Relaxed structures: ZrN on ZnS(001)

The contact is strained to fit the semiconductor's face, in one or more orientations, and the learned potential PET-MAD chose the terminations. DFT then relaxed each cell, with the semiconductor's middle held.

A periodic cell with two interfaces (N25S28Zn24Zr28), relaxed in r2SCAN:
105
Lattice="3.8099 3.8099 0 -7.6198 3.8099 0 3.4624 -1.7839 38.845" pbc="T T T"
S -3.81 1.905 0.674
S 0 1.905 0.674
S -3.81 5.715 0.674
Zn -1.905 1.905 2.021
Zn 1.905 1.905 2.021
Zn -1.905 5.715 2.021
S -5.715 3.81 3.368
S -1.905 3.81 3.368
S 1.905 3.81 3.368
Zn 0 0 4.715
Zn -3.81 3.81 4.715
Zn 0 3.81 4.715
S -3.855 1.922 6.049
S 0.038 1.886 6.041
S -3.838 5.714 6.086
Zn -1.904 1.801 7.318
Zn -1.947 5.757 7.436
Zn 1.885 1.954 7.5
S -1.8 3.763 8.617
S 1.984 3.846 8.747
S -5.699 3.805 8.948
Zn -3.631 3.584 9.916
Zn 0.097 3.802 9.985
Zn 1.131 0.023 11.17
S 0.006 5.614 11.612
S -0.617 2.393 11.732
S 2.442 3.163 11.818
S -3.046 4.845 11.78
Zr -2.434 2.993 13.475
Zr 0.62 3.766 13.489
Zr -1.7 6.055 13.538
Zr -0.16 0.7 13.584
Zr 2.853 1.448 13.578
N 1.596 0.178 14.943
N -0.683 2.495 14.894
N 2.366 3.246 14.93
N -2.959 4.778 14.896
N 0.08 5.538 14.87
Zr -1.976 1.209 16.173
Zr 1.074 1.96 16.18
Zr 4.135 2.725 16.203
Zr -4.247 3.491 16.169
Zr -1.199 4.256 16.157
N -0.205 0.691 17.539
N 2.849 1.449 17.538
N -2.475 2.971 17.54
N 0.566 3.736 17.539
N -1.705 6.014 17.535
Zr 1.584 0.172 18.931
Zr -0.709 2.457 18.935
Zr 2.355 3.211 18.931
Zr -3.011 4.748 18.927
Zr 0.041 5.5 18.93
N -2.002 1.173 20.244
N 1.044 1.943 20.269
N 4.098 2.697 20.282
N -4.279 3.455 20.275
N -1.236 4.222 20.252
Zr -0.249 0.643 21.585
Zr 2.802 1.411 21.603
Zr -2.504 2.947 21.586
Zr 0.528 3.724 21.585
Zr -1.757 5.973 21.586
N 1.541 0.131 22.948
N -0.756 2.421 22.947
N 2.343 3.171 22.927
N -3.044 4.746 22.919
N 0.009 5.459 22.939
Zr -2.035 1.066 24.332
Zr 1.019 1.995 24.278
Zr -4.217 3.429 24.297
Zr 4.092 2.679 24.398
Zr -1.334 4.202 24.352
N 2.717 1.34 25.466
N -0.187 0.666 25.569
N 0.434 3.689 25.641
N -2.493 2.851 25.661
N -1.748 6.051 25.688
Zr 1.636 0.21 26.797
Zr -0.724 2.351 26.833
Zr -0.042 5.49 26.85
S 3.439 -0.097 28.644
S -0.291 0.305 28.657
S -0.348 3.903 28.878
Zn 1.558 0.12 30.089
Zn -2.336 3.925 30.113
Zn 1.663 3.947 30.108
S 1.602 2.029 31.425
S 5.336 2.026 31.43
S -2.252 2.028 31.457
Zn -0.324 2.032 32.78
Zn 3.465 2.027 32.811
Zn -0.364 5.829 32.785
S 3.462 0.121 34.13
S -0.348 3.931 34.13
S 3.462 3.931 34.13
Zn 1.557 0.121 35.477
Zn -2.252 3.931 35.477
Zn 1.557 3.931 35.477
S -2.252 2.026 36.824
S 1.557 2.026 36.824
S 5.367 2.026 36.824
Zn -0.348 2.026 38.171
Zn 3.462 2.026 38.171
Zn -0.348 5.836 38.171

A periodic cell with two interfaces (N43S57Zn48Zr47), relaxed in r2SCAN:
195
Lattice="3.8099 3.8099 0 -11.4297 11.4297 0 -0.9147 2.4875 37.6173" pbc="T T T"
S 0 1.905 0.673
S -3.81 5.715 0.673
S 0 5.715 0.673
S -7.62 9.525 0.673
S -3.81 9.525 0.673
S -7.62 13.335 0.673
Zn -1.905 5.715 2.021
Zn 1.905 5.715 2.021
Zn -5.715 9.525 2.021
Zn -1.905 9.525 2.021
Zn -9.525 13.335 2.021
Zn -5.715 13.335 2.021
S -1.905 3.81 3.368
S 1.905 3.81 3.368
S -5.715 7.62 3.368
S -1.905 7.62 3.368
S -9.525 11.43 3.368
S -5.715 11.43 3.368
Zn 0 3.81 4.715
Zn -3.81 7.62 4.715
Zn 0 7.62 4.715
Zn -7.62 11.43 4.715
Zn -3.81 11.43 4.715
Zn -7.62 15.24 4.715
S 0.037 1.906 6.048
S -7.654 13.333 6.048
S -3.803 5.719 6.055
S 0.062 5.734 6.058
S -7.68 9.505 6.059
S -3.818 9.521 6.055
Zn 1.985 5.711 7.434
Zn -1.874 5.82 7.368
Zn -5.746 9.415 7.372
Zn -1.906 9.528 7.423
Zn -5.792 13.335 7.435
Zn -9.523 13.333 7.465
S -1.689 3.906 8.68
S -5.927 11.331 8.683
S 1.989 3.811 8.796
S -5.645 7.577 8.809
S -1.972 7.662 8.802
S -9.605 11.426 8.796
Zn 0.097 7.4 9.599
Zn -3.903 11.646 9.605
Zn 0.141 3.843 10.245
Zn -7.757 11.393 10.246
Zn -7.617 15.239 10.314
Zn -3.785 7.617 10.828
S 0.361 5.936 11.234
S -7.987 9.302 11.238
S 0.12 1.956 11.63
S -7.733 13.28 11.629
S -4.155 5.159 13.327
Zr 1.825 6.029 13.273
S -3.427 10.069 13.329
Zr -5.632 13.013 13.278
S -0.931 4.542 13.459
S -6.654 10.679 13.452
Zr -9.512 13.334 13.692
Zr -3.795 7.615 13.758
N 2.213 4.077 13.891
N -9.801 11.164 13.889
N 0.424 2.144 15.326
Zr -2.565 5.005 15.296
N 1.006 6.541 15.337
N -2.333 7.279 15.312
N -5.252 7.951 15.316
Zr -5.025 10.23 15.296
N -4.784 12.501 15.338
N -8.004 13.089 15.323
Zr -7.601 15.238 15.295
Zr 0.627 4.342 15.431
Zr -1.891 9.518 15.352
Zr -8.21 10.889 15.423
N -4.111 5.373 16.947
Zr -0.659 6.944 16.856
Zr -6.926 8.287 16.859
N -3.47 9.855 16.948
Zr -1.244 2.505 16.963
N 2.239 4.105 16.98
N -0.976 4.729 16.951
Zr -3.792 7.614 16.991
N -6.611 10.506 16.952
N -9.827 11.132 16.978
Zr -6.337 12.728 16.96
Zr -9.506 13.334 17.05
Zr -2.52 5.049 18.534
Zr -5.064 10.184 18.537
N 0.317 2.223 18.625
Zr 0.642 4.444 18.591
N 0.939 6.658 18.575
N -2.201 7.283 18.579
N -5.393 7.949 18.569
Zr -1.884 9.517 18.564
Zr -8.228 10.792 18.589
N -4.715 12.389 18.567
N -7.897 13.014 18.623
Zr -7.603 15.24 18.587
Zr -1.261 2.537 20.229
N 2.229 4.133 20.237
N -0.959 4.76 20.227
N -4.111 5.381 20.222
Zr -0.663 6.981 20.206
Zr -3.81 7.612 20.228
Zr -6.929 8.245 20.214
N -3.467 9.836 20.218
N -6.619 10.471 20.225
N -9.814 11.113 20.235
Zr -6.316 12.704 20.225
Zr -9.505 13.339 20.224
N -2.186 7.268 21.843
N -5.389 7.931 21.845
N -7.909 13.02 21.829
N -11.116 13.675 21.849
Zr 0.646 4.469 21.883
Zr -2.542 5.05 21.902
N 0.982 6.653 21.86
Zr -1.896 9.509 21.927
Zr -5.037 10.155 21.906
Zr -8.208 10.789 21.874
N -4.751 12.393 21.858
Zr -7.599 15.248 21.871
Zr -3.777 7.55 23.424
Zr -9.505 13.355 23.409
Zr -0.602 6.933 23.528
Zr -6.962 8.279 23.46
N -6.627 10.497 23.516
N -9.813 11.126 23.468
Zr -6.412 12.738 23.543
N -9.22 15.598 23.478
Zr -1.171 2.556 23.595
N -0.946 4.756 23.568
N -4.139 5.331 23.589
N -3.472 9.825 23.564
N 0.996 6.662 24.91
N -2.223 7.161 24.913
N -4.752 12.449 24.92
Zr -7.596 15.292 25.045
Zr -5.026 10.404 25.14
Zr -8.238 10.762 25.085
N -8.004 13.05 25.068
N -10.978 13.698 25.082
Zr 0.655 4.539 25.171
Zr -2.57 5.015 25.235
Zr -1.968 9.231 25.202
S -5.287 7.907 25.467
Zr -9.457 13.434 26.527
S -9.82 10.989 27.074
S -6.701 10.417 27.164
S -0.942 4.538 27.304
S -0.586 8.476 27.315
S -3.501 10.124 27.251
S -8.965 15.828 27.381
Zn -6.724 8.269 28.455
Zn -2.71 4.551 28.814
Zn -2.444 8.548 28.752
Zn 0.714 4.566 28.871
Zn -7.129 15.666 28.933
Zn -6.69 11.766 28.993
S -2.752 6.508 30.086
S -10.522 13.88 30.087
S 0.977 6.419 30.198
S -6.733 13.745 30.202
S -6.621 9.923 30.334
S -2.694 10.261 30.292
Zn -0.942 6.337 31.539
Zn -0.953 2.493 31.556
Zn -4.606 6.326 31.552
Zn -8.556 10.085 31.59
Zn -4.616 10.084 31.57
Zn -8.651 13.891 31.562
S -0.915 4.392 32.903
S -4.725 8.202 32.903
S -0.915 8.202 32.903
S -8.535 12.012 32.903
S -4.725 12.012 32.903
S -8.535 15.822 32.903
Zn -2.82 4.392 34.25
Zn 0.99 4.392 34.25
Zn -6.63 8.202 34.25
Zn -2.82 8.202 34.25
Zn -10.439 12.012 34.25
Zn -6.63 12.012 34.25
S -2.82 6.297 35.597
S 0.99 6.297 35.597
S -6.63 10.107 35.597
S -2.82 10.107 35.597
S -10.439 13.917 35.597
S -6.63 13.917 35.597
Zn -0.915 2.488 36.944
Zn -4.725 6.297 36.944
Zn -0.915 6.297 36.944
Zn -8.535 10.107 36.944
Zn -4.725 10.107 36.944
Zn -8.535 13.917 36.944

A periodic cell with two interfaces (N46S56Zn48Zr48), relaxed in r2SCAN:
198
Lattice="7.6198 0 0 0 11.4297 0 -1.3915 -2.9316 37.4862" pbc="T T T"
S 0 1.905 0.673
S 3.81 1.905 0.673
S 0 5.715 0.673
S 3.81 5.715 0.673
S 0 9.525 0.673
S 3.81 9.525 0.673
Zn 1.905 1.905 2.021
Zn 5.715 1.905 2.021
Zn 1.905 5.715 2.021
Zn 5.715 5.715 2.021
Zn 1.905 9.525 2.021
Zn 5.715 9.525 2.021
S 1.905 0 3.368
S 5.715 0 3.368
S 1.905 3.81 3.368
S 5.715 3.81 3.368
S 1.905 7.62 3.368
S 5.715 7.62 3.368
Zn 0 0 4.715
Zn 3.81 0 4.715
Zn 0 3.81 4.715
Zn 3.81 3.81 4.715
Zn 0 7.62 4.715
Zn 3.81 7.62 4.715
S 0.01 5.723 6.047
S 3.735 5.71 6.041
S -0.023 1.904 6.062
S 3.841 1.909 6.086
S -0.023 9.515 6.058
S 3.886 9.525 6.053
Zn 5.674 5.764 7.281
Zn 1.938 9.558 7.314
Zn 1.904 1.824 7.386
Zn 5.734 1.823 7.504
Zn 1.867 5.698 7.461
Zn 5.756 9.602 7.517
S 5.776 3.897 8.637
S 1.746 -0.05 8.653
S 5.648 7.577 8.733
S 1.98 7.656 8.739
S 1.808 3.754 8.833
S 5.787 0.008 9.003
Zn 3.68 -0.358 9.675
Zn 3.831 4.149 9.77
Zn 0.023 7.561 9.942
Zn -0.059 4.062 10.301
Zn 3.813 7.621 10.286
S 4.051 5.541 11.524
S 0.638 5.979 11.549
S 3.369 9.677 11.495
S 1.097 0.813 11.622
S 6.21 2.765 11.626
S 6.583 8.862 11.614
Zn 6.77 -0.299 11.729
S 3.667 1.834 13.245
Zr 2.261 -0.369 13.513
Zr 5.084 4.021 13.51
Zr 2.368 5.628 13.527
Zr -0.005 1.967 13.603
Zr -0.127 7.481 13.576
Zr 4.912 9.341 13.566
N 6.189 -0.137 13.746
N 1.152 3.756 13.858
N 6.252 5.684 13.94
N 3.683 7.538 13.894
N 1.097 9.367 13.893
N 3.673 -1.076 15.2
Zr -0.18 -1.041 15.248
N 1.149 0.84 15.193
Zr 4.979 0.858 15.222
N 6.221 2.806 15.188
N 3.692 4.71 15.221
Zr 2.436 2.797 15.305
Zr -0.093 4.687 15.311
N 1.141 6.564 15.273
Zr 4.935 6.608 15.285
Zr 2.384 8.435 15.269
N 6.221 8.466 15.254
Zr 2.413 -0.091 16.862
N 6.217 -0.095 16.895
Zr -0.117 1.81 16.893
N 3.701 1.797 16.884
N 1.15 3.731 16.947
Zr 4.951 3.716 16.904
Zr 2.423 5.621 16.906
Zr -0.132 7.532 16.943
N 1.142 9.437 16.934
Zr 4.939 9.448 16.896
N 6.217 5.633 16.966
N 3.679 7.533 16.96
N 1.143 0.853 18.543
Zr 4.947 0.875 18.513
Zr 2.435 2.757 18.54
N 6.229 2.776 18.536
Zr -0.141 -1.037 18.56
N 3.669 -1.033 18.559
Zr -0.111 4.671 18.587
N 3.696 4.671 18.568
N 1.153 6.566 18.563
Zr 4.957 6.576 18.595
Zr 2.404 8.479 18.584
N 6.212 8.487 18.559
Zr 2.398 -0.082 20.18
N 6.214 -0.087 20.195
Zr -0.143 1.826 20.205
N 3.685 1.801 20.218
N 1.157 3.717 20.217
Zr 4.974 3.705 20.219
Zr 2.423 5.623 20.193
N 6.232 5.622 20.21
Zr -0.12 7.532 20.191
N 3.686 7.534 20.22
Zr 4.955 9.436 20.18
N 1.135 9.451 20.209
N 3.692 -1.047 21.811
N 1.145 0.851 21.82
N 3.692 4.679 21.835
N 1.141 6.588 21.825
Zr 2.414 8.486 21.846
N 6.222 8.487 21.823
Zr -0.136 -1.032 21.865
Zr 4.966 0.864 21.861
Zr 2.415 2.77 21.876
N 6.223 2.772 21.871
Zr -0.129 4.673 21.875
Zr 4.965 6.567 21.872
Zr 2.405 -0.095 23.479
Zr -0.104 1.792 23.48
Zr 4.942 3.742 23.5
Zr 2.425 5.629 23.489
N 3.678 7.523 23.514
Zr -0.134 7.58 23.533
N 1.151 9.449 23.519
Zr 4.968 9.392 23.533
N 6.239 -0.137 23.565
N 3.709 1.784 23.551
N 1.121 3.753 23.554
N 6.216 5.668 23.564
N 3.673 -1.085 24.869
N 1.14 0.842 24.881
N 3.697 4.692 24.878
N 1.159 6.631 24.875
N 6.219 8.479 24.882
Zr 2.407 2.76 25.143
Zr -0.033 -1.016 25.243
Zr 4.846 0.628 25.222
Zr -0.015 4.922 25.23
Zr 2.423 8.483 25.242
Zr 4.875 6.563 25.252
S 6.234 2.765 25.537
S 3.447 1.579 27.124
S 1.392 3.962 27.122
S 1.853 -1.366 27.212
S 2.983 6.912 27.217
S 6.009 -0.695 27.295
S 6.45 6.239 27.305
Zn 3.963 -1.017 28.44
Zn 0.87 6.592 28.45
Zn 0.206 -1.063 28.737
Zn 4.632 6.628 28.743
Zn 4.17 2.681 28.913
Zn 0.666 2.885 28.922
S 0.48 0.917 30.023
S 4.357 4.645 30.024
S 0.486 8.437 30.02
S 4.35 8.56 30.016
S 4.292 0.738 30.148
S 0.547 4.83 30.15
Zn 6.207 0.87 31.449
Zn 6.249 4.696 31.449
Zn 2.419 8.498 31.362
Zn 6.226 8.498 31.404
Zn 2.387 0.869 31.452
Zn 2.453 4.697 31.453
S 2.418 -1.027 32.772
S 6.228 -1.027 32.772
S 2.418 2.783 32.772
S 6.228 2.783 32.772
S 2.418 6.593 32.772
S 6.228 6.593 32.772
Zn 0.513 -1.027 34.119
Zn 4.323 -1.027 34.119
Zn 0.513 2.783 34.119
Zn 4.323 2.783 34.119
Zn 0.513 6.593 34.119
Zn 4.323 6.593 34.119
S 0.513 0.878 35.466
S 4.323 0.878 35.466
S 0.513 4.688 35.466
S 4.323 4.688 35.466
S 0.513 8.498 35.466
S 4.323 8.498 35.466
Zn 2.418 0.878 36.813
Zn 6.228 0.878 36.813
Zn 2.418 4.688 36.813
Zn 6.228 4.688 36.813
Zn 2.418 8.498 36.813
Zn 6.228 8.498 36.813
